Relaxed structures from a DFT study of P substituting for Ir at the metastable form of the coincidence interface of IrAl(110) with O-terminated α-quartz SiO2(0001)

They can include metastable forms and reference structures, such as a clean host or a free molecule. Learned potentials proposed many of the starting structures, and made any amorphous part.

A slab (Al63Ir62O72PSi30), relaxed in r2SCAN with the first 38 atoms held:
228
Lattice="0 8.4671 0 -14.9678 0 0 0 0 36.99" pbc="T T F"
Si -12.256 1.557 15.006
Si -9.775 5.786 15.06
Si -14.774 5.717 15.226
Si -7.332 1.705 15.258
Si -2.222 1.683 15.301
Si -4.748 5.97 15.283
O -13.635 0.93 15.491
O -1.036 4.882 15.821
O -11.019 5.281 15.92
O -5.954 1.797 16.132
O -8.52 5.962 16.1
O -3.39 6.124 16.163
O -8.517 1.455 16.341
O -11.308 1.643 16.339
O -3.344 1.231 16.429
O -0.981 1.627 16.401
O -5.862 5.511 16.428
O -13.757 5.891 16.5
Al -14.227 0.885 17.113
Al -2.142 5.131 17.144
Al -4.931 0.855 17.307
Al -7.631 5.021 17.32
Al -10.831 0.613 17.726
Al -10.921 5.033 17.654
Al -1.972 0.691 17.846
Al -7.91 0.736 17.88
Al -13.835 4.81 17.919
Ir -12.252 2.88 18.032
Al -4.904 4.964 17.968
Ir -9.26 7.102 18.038
Ir -6.34 2.924 18.108
Ir -0.523 2.973 18.095
Ir -9.247 3.054 18.079
Ir -3.344 3.057 18.126
Ir -12.515 7.248 18.087
Ir -3.443 7.165 18.106
Ir -0.326 7.245 18.101
Ir -6.288 7.28 18.102
O -8.826 2.951 6.511
O -11.391 7.233 6.537
O -6.11 7.229 6.506
O -13.982 2.891 6.642
O -3.604 3.049 6.627
O -1.387 7.298 6.618
O -4.644 2.225 7.547
O -7.116 6.48 7.524
O -12.212 6.39 7.644
O -2.3 6.427 7.623
O -9.701 2.214 7.65
O -14.85 2.11 7.755
Si -8.73 3.461 8.042
Si -11.303 7.662 8.094
Si -6.17 7.694 8.053
Si -13.899 3.359 8.188
Si -3.754 3.424 8.192
Si -1.388 7.647 8.197
O -6.809 0.613 8.502
O -9.35 4.846 8.517
O -12.013 0.504 8.655
O -14.557 4.72 8.692
O -4.459 4.764 8.687
O -2.092 0.484 8.782
O -7.458 3.127 8.978
O -9.992 7.358 8.988
O -12.622 3.031 9.114
O -5.005 7.322 9.105
O -0.15 7.266 9.156
O -2.622 3.027 9.272
Si -6.963 1.736 9.642
Si -9.466 5.979 9.655
Si -12.07 1.659 9.776
Si -14.563 5.89 9.8
Si -4.511 5.94 9.783
Si -2.114 1.628 9.911
O -10.602 1.931 10.391
O -5.557 2.005 10.402
O -13.078 6.163 10.367
O -8.033 6.236 10.365
O -3.053 6.182 10.441
O -0.651 1.857 10.549
O -8.053 1.226 10.716
O -10.538 5.476 10.755
O -13.093 1.186 10.944
O -0.587 5.442 11.01
O -5.548 5.529 10.956
O -3.148 1.178 11.081
Si -9.485 1.391 11.431
Si -11.977 5.678 11.453
Si -7.044 5.704 11.533
Si -4.631 1.498 11.631
Si -2.054 5.717 11.626
Si -14.516 1.446 11.661
O -9.904 8.416 12.015
O -12.432 4.271 12.088
O -7.541 4.274 12.091
O -5.276 0.185 12.309
O -2.618 4.384 12.344
O -0.011 0.109 12.439
O -9.353 2.453 12.64
O -11.88 6.801 12.606
O -14.399 2.655 12.724
O -1.995 6.886 12.736
O -4.546 2.645 12.769
O -7.026 6.76 12.763
Si -10.858 7.892 13.215
Si -13.34 3.732 13.31
Si -8.477 3.651 13.255
Si -6.182 7.95 13.445
Si -3.587 3.738 13.457
Si -1.026 7.922 13.506
O -11.645 0.685 13.802
O -9.444 4.783 13.837
O -14.135 4.963 13.961
O -7.189 0.519 14.159
O -1.985 0.583 14.168
O -4.54 4.839 14.158
O -12.413 3.055 14.428
O -9.992 7.245 14.399
O -7.553 3.095 14.465
O -2.669 3.043 14.601
O -5.19 7.351 14.59
O -0.247 7.177 14.693
Ir -9.374 0.669 20.045
Al -13.834 2.767 19.975
Al -10.837 2.794 20.021
Al -10.863 7.019 19.958
Al -1.869 7.023 20.028
Ir -12.337 0.675 20.079
Ir -6.38 0.695 20.104
Ir -3.384 0.685 20.082
Ir -0.396 0.716 20.094
Al -7.861 2.807 20.062
Al -4.869 2.784 20.08
Al -1.896 2.817 20.114
Ir -12.358 4.906 20.052
Ir -9.377 4.921 20.075
Ir -6.382 4.92 20.091
Ir -3.369 4.94 20.132
Ir -0.373 4.911 20.081
Al -13.869 7.043 20.099
Al -7.86 7.014 20.052
Al -4.877 7.047 20.108
Al -13.84 0.692 22.133
Al -10.872 0.68 22.126
Al -7.874 0.683 22.138
Al -1.889 0.691 22.137
Al -13.857 4.912 22.127
Al -10.849 4.916 22.125
Al -7.891 4.92 22.145
Al -4.885 4.924 22.149
Al -4.883 0.687 22.155
Ir -12.357 2.803 22.174
Ir -9.369 2.783 22.175
Ir -6.379 2.803 22.203
Ir -3.389 2.803 22.207
Ir -0.373 2.795 22.2
Al -1.869 4.925 22.164
Ir -12.348 7.012 22.18
Ir -9.377 7.037 22.174
Ir -6.384 7.027 22.196
Ir -3.372 7.035 22.209
Ir -0.388 7.042 22.19
Ir -12.349 0.678 24.263
Ir -9.37 0.677 24.262
Ir -6.381 0.674 24.27
Ir -3.389 0.677 24.27
Ir -0.378 0.677 24.271
Al -13.854 2.794 24.31
Al -10.861 2.788 24.289
Al -7.871 2.791 24.292
Al -4.883 2.797 24.312
Al -1.882 2.798 24.287
Ir -12.343 4.897 24.272
Ir -9.371 4.903 24.278
Ir -6.385 4.913 24.286
Ir -3.39 4.916 24.28
Ir -0.377 4.914 24.276
Al -13.845 7.03 24.275
Al -10.857 7.031 24.295
Al -7.889 7.033 24.288
Al -4.886 7.034 24.292
Al -1.87 7.034 24.316
Al -1.901 0.68 26.348
Al -13.828 0.685 26.383
Al -10.86 0.678 26.439
Al -7.861 0.681 26.431
Al -4.903 0.688 26.43
Ir -12.34 2.763 26.385
Ir -9.351 2.753 26.372
Ir -6.383 2.771 26.378
Ir -3.389 2.786 26.378
Ir -0.424 2.809 26.389
Al -13.809 4.906 26.37
Al -10.829 4.911 26.426
Al -7.878 4.916 26.408
Al -4.906 4.917 26.416
Al -1.921 4.926 26.372
Ir -12.343 7.049 26.368
Ir -0.331 7.033 26.394
Ir -9.361 7.072 26.376
Ir -6.39 7.062 26.367
Ir -3.405 7.054 26.362
Ir -0.411 0.682 28.37
Ir -9.318 4.936 28.42
Ir -6.414 4.924 28.412
Ir -0.381 4.94 28.363
Ir -3.359 5.031 28.442
Ir -3.367 0.608 28.48
Ir -6.348 0.702 28.55
Ir -12.395 4.798 28.451
Al -1.842 7.042 28.529
Ir -9.438 0.679 28.551
Ir -12.329 0.815 28.631
Al -13.953 2.799 28.561
Al -10.78 2.913 28.64
Al -4.805 2.904 28.562
Al -10.954 6.917 28.598
Al -4.936 6.972 28.57
Al -7.862 2.811 28.665
Al -7.873 7.044 28.667
Ir -1.942 2.822 28.838
Ir -13.78 7.057 28.801
P -10.792 0.713 30.362
Al -1.812 4.602 30.406
Al -13.922 5.308 30.411
Al -14.196 0.199 30.526
Al -4.83 0.664 30.457
Al -1.798 1.107 30.522

A slab (Al63Ir62O72PSi30), relaxed in r2SCAN with the first 38 atoms held:
228
Lattice="0 8.4671 0 -14.9678 0 0 0 0 36.99" pbc="T T F"
Si -12.256 1.557 15.006
Si -9.775 5.786 15.06
Si -14.774 5.717 15.226
Si -7.332 1.705 15.258
Si -2.222 1.683 15.301
Si -4.748 5.97 15.283
O -13.635 0.93 15.491
O -1.036 4.882 15.821
O -11.019 5.281 15.92
O -5.954 1.797 16.132
O -8.52 5.962 16.1
O -3.39 6.124 16.163
O -8.517 1.455 16.341
O -11.308 1.643 16.339
O -3.344 1.231 16.429
O -0.981 1.627 16.401
O -5.862 5.511 16.428
O -13.757 5.891 16.5
Al -14.227 0.885 17.113
Al -2.142 5.131 17.144
Al -4.931 0.855 17.307
Al -7.631 5.021 17.32
Al -10.831 0.613 17.726
Al -10.921 5.033 17.654
Al -1.972 0.691 17.846
Al -7.91 0.736 17.88
Al -13.835 4.81 17.919
Ir -12.252 2.88 18.032
Al -4.904 4.964 17.968
Ir -9.26 7.102 18.038
Ir -6.34 2.924 18.108
Ir -0.523 2.973 18.095
Ir -9.247 3.054 18.079
Ir -3.344 3.057 18.126
Ir -12.515 7.248 18.087
Ir -3.443 7.165 18.106
Ir -0.326 7.245 18.101
Ir -6.288 7.28 18.102
O -8.825 2.95 6.51
O -11.392 7.229 6.537
O -6.108 7.229 6.504
O -13.981 2.893 6.641
O -3.603 3.05 6.626
O -1.385 7.301 6.617
O -4.643 2.227 7.546
O -7.114 6.481 7.523
O -12.214 6.388 7.645
O -2.299 6.429 7.621
O -9.701 2.215 7.65
O -14.851 2.11 7.752
Si -8.729 3.462 8.04
Si -11.305 7.661 8.093
Si -6.168 7.695 8.05
Si -13.901 3.359 8.188
Si -3.753 3.425 8.19
Si -1.387 7.648 8.196
O -6.807 0.614 8.499
O -9.347 4.848 8.514
O -12.013 0.506 8.65
O -14.561 4.717 8.694
O -4.457 4.766 8.685
O -2.091 0.484 8.782
O -7.457 3.128 8.976
O -9.994 7.358 8.988
O -12.625 3.03 9.116
O -5.001 7.324 9.102
O -0.149 7.266 9.155
O -2.621 3.028 9.271
Si -6.962 1.737 9.639
Si -9.467 5.979 9.653
Si -12.072 1.657 9.775
Si -14.563 5.89 9.8
Si -4.509 5.942 9.781
Si -2.113 1.63 9.91
O -10.604 1.929 10.391
O -5.557 2.005 10.402
O -13.078 6.161 10.366
O -8.034 6.237 10.365
O -3.053 6.183 10.44
O -0.651 1.86 10.549
O -8.054 1.226 10.711
O -10.538 5.473 10.753
O -13.094 1.181 10.942
O -0.587 5.446 11.012
O -5.548 5.531 10.953
O -3.147 1.18 11.081
Si -9.485 1.392 11.429
Si -11.977 5.677 11.451
Si -7.043 5.705 11.532
Si -4.631 1.499 11.631
Si -2.054 5.718 11.627
Si -14.516 1.445 11.66
O -9.901 8.417 12.017
O -12.432 4.271 12.09
O -7.539 4.276 12.092
O -5.273 0.186 12.31
O -2.619 4.383 12.343
O -0.015 0.109 12.437
O -9.352 2.456 12.636
O -11.879 6.802 12.603
O -14.396 2.653 12.724
O -1.998 6.885 12.739
O -4.547 2.646 12.769
O -7.026 6.762 12.761
Si -10.858 7.892 13.214
Si -13.339 3.731 13.31
Si -8.476 3.652 13.254
Si -6.182 7.95 13.445
Si -3.587 3.738 13.457
Si -1.028 7.921 13.506
O -11.646 0.684 13.802
O -9.444 4.783 13.838
O -14.136 4.961 13.961
O -7.189 0.519 14.16
O -1.986 0.582 14.169
O -4.54 4.838 14.159
O -12.412 3.055 14.429
O -9.993 7.245 14.399
O -7.553 3.095 14.464
O -2.669 3.043 14.6
O -5.19 7.35 14.589
O -0.245 7.177 14.693
Ir -9.375 0.67 20.043
Al -13.835 2.767 19.976
Al -10.837 2.794 20.021
Ir -12.359 4.905 20.049
Al -10.864 7.02 19.957
Al -1.869 7.022 20.029
Ir -12.339 0.676 20.078
Ir -6.377 0.694 20.106
Ir -3.383 0.683 20.084
Ir -0.398 0.716 20.095
Al -7.86 2.807 20.062
Al -4.867 2.783 20.082
Al -1.897 2.815 20.116
Ir -9.377 4.922 20.073
Ir -6.381 4.919 20.093
Ir -3.369 4.939 20.134
Ir -0.375 4.91 20.08
Al -13.871 7.043 20.099
Al -7.861 7.013 20.052
Al -4.875 7.046 20.109
Al -13.843 0.69 22.135
Al -10.878 0.681 22.126
Al -7.877 0.682 22.132
Al -1.887 0.689 22.144
Al -13.861 4.911 22.123
Al -10.851 4.915 22.122
Al -7.891 4.918 22.142
Al -4.874 0.686 22.159
Ir -12.36 2.802 22.171
Ir -9.369 2.783 22.173
Ir -6.376 2.802 22.206
Ir -3.387 2.8 22.212
Ir -0.374 2.791 22.203
Al -4.882 4.92 22.152
Al -1.867 4.921 22.164
Ir -12.351 7.012 22.174
Ir -9.379 7.038 22.17
Ir -6.382 7.025 22.198
Ir -3.37 7.032 22.212
Ir -0.391 7.041 22.191
Ir -12.357 0.674 24.266
Ir -9.372 0.679 24.255
Ir -6.38 0.674 24.263
Ir -3.381 0.673 24.282
Ir -0.375 0.67 24.283
Al -13.858 2.788 24.308
Al -10.863 2.787 24.284
Al -7.87 2.79 24.294
Al -4.877 2.791 24.329
Al -1.875 2.79 24.299
Ir -12.351 4.899 24.259
Ir -9.368 4.902 24.268
Ir -6.384 4.907 24.293
Ir -3.383 4.907 24.281
Ir -0.378 4.912 24.274
Al -13.849 7.028 24.275
Al -10.868 7.028 24.289
Al -7.891 7.029 24.281
Al -4.877 7.028 24.291
Al -1.871 7.029 24.321
Al -13.841 0.683 26.446
Al -10.868 0.667 26.415
Al -7.844 0.673 26.396
Al -4.926 0.681 26.401
Al -1.86 0.67 26.386
Ir -12.338 2.771 26.368
Ir -9.348 2.752 26.371
Ir -6.389 2.753 26.414
Ir -3.366 2.782 26.401
Ir -0.401 2.802 26.401
Al -13.822 4.898 26.37
Al -10.846 4.915 26.392
Al -7.889 4.908 26.414
Al -4.892 4.905 26.392
Al -1.9 4.922 26.388
Ir -12.373 7.038 26.363
Ir -3.403 7.044 26.364
Ir -0.342 7.023 26.391
Ir -9.371 7.058 26.35
Ir -6.388 7.057 26.366
Ir -3.445 0.619 28.405
Ir -12.4 4.832 28.422
Ir -9.389 4.937 28.405
Ir -6.364 4.914 28.394
Ir -0.356 4.927 28.399
Ir -3.373 5.027 28.431
Ir -9.277 0.6 28.457
Ir -0.445 0.665 28.463
Ir -12.236 0.78 28.544
Al -13.914 2.755 28.601
Al -10.838 2.891 28.563
Al -4.793 2.876 28.575
Al -7.864 6.94 28.608
Al -10.985 6.955 28.573
Al -4.927 6.977 28.582
Al -1.833 7.037 28.552
Ir -6.401 0.628 28.679
Al -7.887 2.95 28.741
Ir -13.811 7.124 28.81
Ir -1.934 2.807 28.851
Al -2.029 1.014 30.445
P -8.043 1.289 30.419
Al -1.87 4.627 30.372
Al -13.831 5.374 30.398
Al -10.695 0.716 30.45
Al -4.714 0.606 30.568

A slab (Al63Ir63O72Si30), relaxed in r2SCAN with the first 38 atoms held:
228
Lattice="0 8.4671 0 -14.9678 0 0 0 0 36.99" pbc="T T F"
Si -12.256 1.557 15.006
Si -9.775 5.786 15.06
Si -14.774 5.717 15.226
Si -7.332 1.705 15.258
Si -2.222 1.683 15.301
Si -4.748 5.97 15.283
O -13.635 0.93 15.491
O -1.036 4.882 15.821
O -11.019 5.281 15.92
O -5.954 1.797 16.132
O -8.52 5.962 16.1
O -3.39 6.124 16.163
O -8.517 1.455 16.341
O -11.308 1.643 16.339
O -3.344 1.231 16.429
O -0.981 1.627 16.401
O -5.862 5.511 16.428
O -13.757 5.891 16.5
Al -14.227 0.885 17.113
Al -2.142 5.131 17.144
Al -4.931 0.855 17.307
Al -7.631 5.021 17.32
Al -10.831 0.613 17.726
Al -10.921 5.033 17.654
Al -1.972 0.691 17.846
Al -7.91 0.736 17.88
Al -13.835 4.81 17.919
Ir -12.252 2.88 18.032
Al -4.904 4.964 17.968
Ir -9.26 7.102 18.038
Ir -6.34 2.924 18.108
Ir -0.523 2.973 18.095
Ir -9.247 3.054 18.079
Ir -3.344 3.057 18.126
Ir -12.515 7.248 18.087
Ir -3.443 7.165 18.106
Ir -0.326 7.245 18.101
Ir -6.288 7.28 18.102
O -8.826 2.95 6.511
O -11.396 7.23 6.538
O -6.113 7.231 6.506
O -13.983 2.894 6.643
O -3.606 3.053 6.626
O -1.389 7.302 6.618
O -4.647 2.231 7.547
O -7.117 6.483 7.527
O -12.218 6.39 7.646
O -2.304 6.432 7.623
O -9.702 2.217 7.652
O -14.854 2.111 7.753
Si -8.73 3.464 8.04
Si -11.308 7.663 8.093
Si -6.171 7.697 8.052
Si -13.905 3.36 8.19
Si -3.756 3.428 8.191
Si -1.391 7.65 8.197
O -6.809 0.617 8.501
O -9.348 4.85 8.513
O -12.014 0.508 8.65
O -14.563 4.72 8.695
O -4.457 4.771 8.684
O -2.092 0.488 8.782
O -7.458 3.131 8.977
O -9.997 7.359 8.989
O -12.629 3.032 9.118
O -5.004 7.328 9.104
O -0.153 7.268 9.157
O -2.624 3.031 9.271
Si -6.965 1.74 9.641
Si -9.471 5.979 9.653
Si -12.076 1.657 9.776
Si -14.568 5.891 9.801
Si -4.512 5.945 9.782
Si -2.116 1.633 9.911
O -10.609 1.93 10.394
O -5.561 2.008 10.405
O -13.084 6.164 10.37
O -8.04 6.238 10.369
O -3.058 6.189 10.445
O -0.654 1.865 10.55
O -8.058 1.23 10.711
O -10.544 5.471 10.749
O -13.099 1.179 10.941
O -5.554 5.531 10.95
O -0.593 5.445 11.012
O -3.15 1.182 11.081
Si -9.488 1.393 11.43
Si -11.981 5.677 11.451
Si -7.047 5.705 11.532
Si -4.634 1.498 11.632
Si -2.06 5.716 11.628
Si -14.52 1.444 11.66
O -9.903 8.417 12.017
O -12.437 4.271 12.088
O -7.541 4.274 12.091
O -5.277 0.183 12.306
O -2.627 4.379 12.338
O -0.023 0.106 12.431
O -9.354 2.454 12.639
O -11.878 6.8 12.605
O -14.397 2.648 12.727
O -2.001 6.877 12.748
O -4.55 2.639 12.776
O -7.027 6.759 12.764
Si -10.858 7.891 13.215
Si -13.341 3.729 13.311
Si -8.477 3.651 13.255
Si -6.182 7.949 13.445
Si -3.589 3.735 13.457
Si -1.03 7.918 13.507
O -11.647 0.683 13.803
O -9.444 4.783 13.838
O -14.138 4.958 13.963
O -7.188 0.519 14.159
O -1.986 0.581 14.17
O -4.54 4.838 14.16
O -12.411 3.055 14.428
O -9.993 7.245 14.399
O -7.553 3.095 14.464
O -2.667 3.043 14.6
O -5.189 7.35 14.588
O -0.242 7.178 14.692
Ir -9.376 0.673 20.037
Al -13.838 2.771 19.977
Al -10.839 2.799 20.019
Ir -12.363 4.909 20.048
Al -10.865 7.023 19.955
Al -7.858 7.017 20.05
Al -1.868 7.026 20.032
Ir -12.346 0.68 20.074
Ir -6.371 0.698 20.101
Ir -3.377 0.687 20.09
Ir -0.4 0.72 20.101
Al -7.857 2.811 20.06
Al -4.864 2.788 20.082
Al -1.895 2.821 20.119
Ir -9.378 4.925 20.067
Ir -6.377 4.924 20.088
Ir -3.366 4.943 20.139
Ir -0.376 4.915 20.084
Al -13.875 7.049 20.101
Al -4.871 7.05 20.11
Al -13.85 0.698 22.143
Al -10.884 0.688 22.112
Al -7.872 0.689 22.12
Al -13.863 4.919 22.128
Al -10.852 4.921 22.117
Al -7.887 4.924 22.135
Al -4.866 0.694 22.157
Al -1.883 0.697 22.157
Ir -12.364 2.809 22.168
Ir -9.37 2.79 22.161
Ir -6.369 2.808 22.194
Ir -3.381 2.809 22.223
Ir -0.377 2.801 22.212
Al -4.879 4.928 22.156
Al -1.867 4.93 22.175
Ir -12.356 7.021 22.171
Ir -9.381 7.043 22.158
Ir -6.375 7.032 22.188
Ir -3.364 7.039 22.224
Ir -0.393 7.049 22.202
Ir -9.381 0.683 24.225
Ir -6.371 0.681 24.237
Ir -12.356 0.685 24.259
Ir -3.374 0.689 24.303
Ir -0.381 0.684 24.308
Al -13.86 2.799 24.313
Al -10.862 2.799 24.275
Al -7.867 2.802 24.271
Al -4.878 2.804 24.331
Al -1.87 2.801 24.318
Ir -12.354 4.909 24.255
Ir -9.366 4.91 24.253
Ir -6.378 4.916 24.274
Ir -3.378 4.921 24.308
Ir -0.38 4.926 24.29
Al -13.852 7.042 24.283
Al -10.869 7.033 24.276
Al -7.887 7.029 24.262
Al -4.871 7.038 24.297
Al -1.871 7.05 24.348
Al -7.879 0.678 26.296
Ir -9.354 2.768 26.333
Ir -9.375 7.053 26.322
Ir -6.384 7.051 26.323
Al -13.81 0.699 26.433
Al -10.882 0.678 26.413
Al -4.897 0.696 26.405
Ir -12.338 2.787 26.362
Ir -6.389 2.77 26.365
Ir -3.364 2.795 26.427
Ir -0.403 2.817 26.427
Al -13.817 4.914 26.379
Al -10.834 4.92 26.382
Al -7.879 4.91 26.407
Al -4.914 4.92 26.41
Al -1.894 4.944 26.408
Ir -12.366 7.043 26.356
Ir -0.338 7.048 26.417
Ir -3.4 7.078 26.412
Al -1.896 0.697 26.476
Ir -9.28 0.639 28.368
Ir -6.499 0.629 28.386
Ir -12.362 4.842 28.417
Ir -9.366 4.933 28.401
Ir -6.402 4.917 28.413
Ir -3.37 5.043 28.443
Ir -0.346 4.957 28.415
Ir -0.344 0.687 28.463
Al -10.804 2.883 28.55
Ir -3.567 0.648 28.607
Ir -12.22 0.794 28.575
Al -13.861 2.787 28.608
Al -4.823 2.915 28.555
Al -10.948 6.991 28.565
Al -7.887 6.969 28.64
Al -4.974 6.986 28.602
Al -1.832 7.076 28.578
Ir -1.898 2.815 28.826
Ir -13.749 7.117 28.808
Al -7.879 2.917 28.95
Al -1.869 1.013 30.381
Al -1.866 4.627 30.37
Al -13.785 5.362 30.399
Al -10.475 0.843 30.459
Al -5.403 0.831 30.52
Ir -7.92 1.132 30.614
